Relaxed structures: Fm-3m ThGe(100) on P-4m2 CdZnTe2(100) [zincblende (110)]

3 cells of ThGe(100) on 2 of CdZnTe2(100), with [011] along [010]; the film is strained by +3.1% and −1.0% in the plane and +0.0% along its normal. The learned potential PET-MAD placed the film on the substrate, for up to three pairs of terminations. DFT then relaxed up to 6 Å on each side of the interface, with the rest of the substrate held and the rest of the film rigid, and the same atoms of each slab alone.

The interface (10 Cd, 12 Ge, 20 Te, 12 Th and 10 Zn atoms), relaxed in r2SCAN+rVV10:
64
Lattice="4.4305 0 0 0 12.7613 0 0 0 46.08" pbc="T T F"
Te 4.429 1.645 7.008
Te 4.429 8.025 7.008
Zn 2.212 2.778 7.797
Zn 2.212 9.159 7.797
Cd 0.002 0.088 9.352
Cd 0.002 6.468 9.352
Te 2.215 4.718 9.522
Te 2.215 11.098 9.522
Te 0 1.727 11.677
Zn 2.215 3.19 11.677
Te 0 8.108 11.677
Zn 2.215 9.571 11.677
Cd 0 0 13.892
Te 2.215 4.653 13.892
Cd 0 6.381 13.892
Te 2.215 11.034 13.892
Te 0 1.727 16.108
Zn 2.215 3.19 16.108
Te 0 8.108 16.108
Zn 2.215 9.571 16.108
Cd 0 0 18.323
Te 2.215 4.653 18.323
Cd 0 6.381 18.323
Te 2.215 11.034 18.323
Te 0 1.727 20.538
Zn 2.215 3.19 20.538
Te 0 8.108 20.538
Zn 2.215 9.571 20.538
Te 2.214 4.829 22.61
Te 2.214 10.996 22.75
Cd 4.43 12.709 22.737
Cd 4.429 6.554 22.906
Zn 2.213 3.169 24.601
Te 4.428 1.778 24.846
Zn 2.213 9.671 25.042
Te 4.428 8.188 25.254
Te 2.211 4.596 26.796
Te 2.21 11.479 27.011
Cd 4.424 0.58 27.393
Cd 4.426 6.276 27.41
Ge 4.424 1.784 29.852
Th 2.209 3.985 29.885
Ge 4.425 6.174 30.045
Th 2.209 8.296 30.023
Th 2.209 12.373 29.997
Ge 4.424 10.266 30.076
Ge 2.209 3.935 32.926
Th 4.425 1.819 32.95
Th 4.424 6.07 32.992
Ge 2.209 8.194 32.993
Th 4.425 10.349 33.026
Ge 2.209 12.473 33.005
Ge 4.421 1.82 36.008
Th 2.211 3.946 35.997
Ge 4.421 6.073 36.008
Th 2.211 8.2 35.997
Ge 4.421 10.327 36.008
Th 2.211 12.453 35.997
Th 4.424 1.816 38.934
Th 4.424 6.07 38.934
Th 4.424 10.323 38.934
Ge 2.211 3.941 39.101
Ge 2.211 8.195 39.101
Ge 2.211 12.449 39.101

The strained slab of Fm-3m ThGe(100) alone (12 Ge and 12 Th atoms), relaxed in r2SCAN+rVV10:
24
Lattice="4.4305 0 0 0 12.7613 0 0 0 22.4" pbc="T T F"
Ge 4.426 1.834 6.622
Ge 4.426 6.087 6.622
Ge 4.426 10.341 6.622
Th 2.21 3.961 6.76
Th 2.21 8.214 6.761
Th 2.21 12.469 6.761
Th 4.425 1.835 9.676
Ge 2.209 3.963 9.698
Th 4.425 6.09 9.676
Ge 2.209 8.216 9.699
Th 4.425 10.343 9.676
Ge 2.209 12.47 9.698
Ge 4.421 1.835 12.707
Th 2.211 3.961 12.697
Ge 4.421 6.088 12.707
Th 2.211 8.215 12.697
Ge 4.421 10.342 12.707
Th 2.211 12.468 12.697
Th 4.424 1.831 15.634
Th 4.424 6.085 15.634
Th 4.424 10.338 15.634
Ge 2.211 3.956 15.801
Ge 2.211 8.21 15.801
Ge 2.211 12.464 15.801

The interface (10 Cd, 12 Ge, 20 Te, 12 Th and 10 Zn atoms), relaxed in r2SCAN+rVV10:
64
Lattice="4.4305 0 0 0 12.7613 0 0 0 46.08" pbc="T T F"
Te 2.211 4.465 7.118
Te 2.211 10.846 7.118
Cd 4.427 5.92 7.837
Cd 4.427 12.3 7.837
Zn 2.213 3.23 9.424
Zn 2.213 9.61 9.424
Te 4.428 1.747 9.483
Te 4.428 8.128 9.483
Cd 0 0 11.687
Te 2.215 4.653 11.687
Cd 0 6.381 11.687
Te 2.215 11.034 11.687
Te 0 1.727 13.902
Zn 2.215 3.19 13.902
Te 0 8.108 13.902
Zn 2.215 9.571 13.902
Cd 0 0 16.117
Te 2.215 4.653 16.117
Cd 0 6.381 16.117
Te 2.215 11.034 16.117
Te 0 1.727 18.333
Zn 2.215 3.19 18.333
Te 0 8.108 18.333
Zn 2.215 9.571 18.333
Cd 0 0 20.548
Te 2.215 4.653 20.548
Cd 0 6.381 20.548
Te 2.215 11.034 20.548
Te 4.426 8.232 22.66
Te 4.427 1.679 22.763
Zn 2.211 3.134 22.75
Zn 2.211 9.678 22.865
Cd 4.426 6.245 24.575
Te 2.209 4.643 24.91
Cd 4.423 12.72 24.977
Te 2.208 11.021 25.214
Te 4.417 7.94 26.803
Te 4.417 1.996 26.982
Zn 2.201 3.585 27.407
Zn 2.201 9.301 27.422
Ge 2.199 4.896 29.665
Th 4.414 7.096 29.803
Th 4.414 2.759 29.928
Ge 2.199 9.306 29.899
Th 4.413 11.416 29.885
Ge 2.199 0.627 29.96
Th 2.198 4.93 32.839
Ge 4.413 7.051 32.82
Th 2.198 0.697 32.908
Ge 4.413 2.828 32.914
Th 2.198 9.194 32.858
Ge 4.413 11.311 32.871
Ge 2.195 0.685 35.894
Th 4.415 2.811 35.884
Ge 2.195 4.938 35.894
Th 4.415 7.065 35.884
Ge 2.195 9.192 35.894
Th 4.415 11.318 35.884
Th 2.198 0.681 38.821
Th 2.198 4.935 38.821
Th 2.198 9.188 38.821
Ge 4.415 2.806 38.988
Ge 4.415 7.06 38.988
Ge 4.415 11.314 38.988
